Relaxed surfaces of SnS2 (R-3m)

Miller indices refer to the conventional cell with roughly a = 3.7 Å, c = 54.1 Å. A slab's termination, or an adsorbate's site, needn't be the most stable one. Unless it was free, the lattice is the bulk crystal's, which may come from another functional.

A (0001) slab (6 S and 3 Sn atoms), relaxed in r2SCAN+rVV10:
9
Lattice="3.6236 0 0 -1.8118 3.1381 0 0 0 28.6774" pbc="T T F"
S 0 0 6.83
Sn 0 2.092 8.305
S 1.812 1.046 9.782
S 0 2.092 12.862
Sn 0 0 14.339
S 1.812 1.046 15.815
S 0 2.092 18.896
Sn 1.812 1.046 20.372
S 0 0 21.848

A (0001) slab (12 S and 6 Sn atoms), relaxed in r2SCAN+rVV10 with the first 10 atoms held:
18
Lattice="3.6236 0 0 -1.8118 3.1381 0 0 0 45.8981" pbc="T T F"
Sn 0 0 14.339
S 1.812 1.046 15.789
S 0 2.092 18.637
Sn 1.812 1.046 20.088
S 0 0 21.537
S 0 2.092 24.361
Sn 1.812 1.046 25.81
S 0 0 27.262
S 1.812 1.046 30.109
Sn 0 2.092 31.559
S 0 0 6.835
Sn 0 2.092 8.311
S 1.812 1.046 9.787
S 0 2.092 12.86
S 0 0 33.038
S 1.812 1.046 36.111
Sn 0 0 37.587
S 0 2.092 39.063
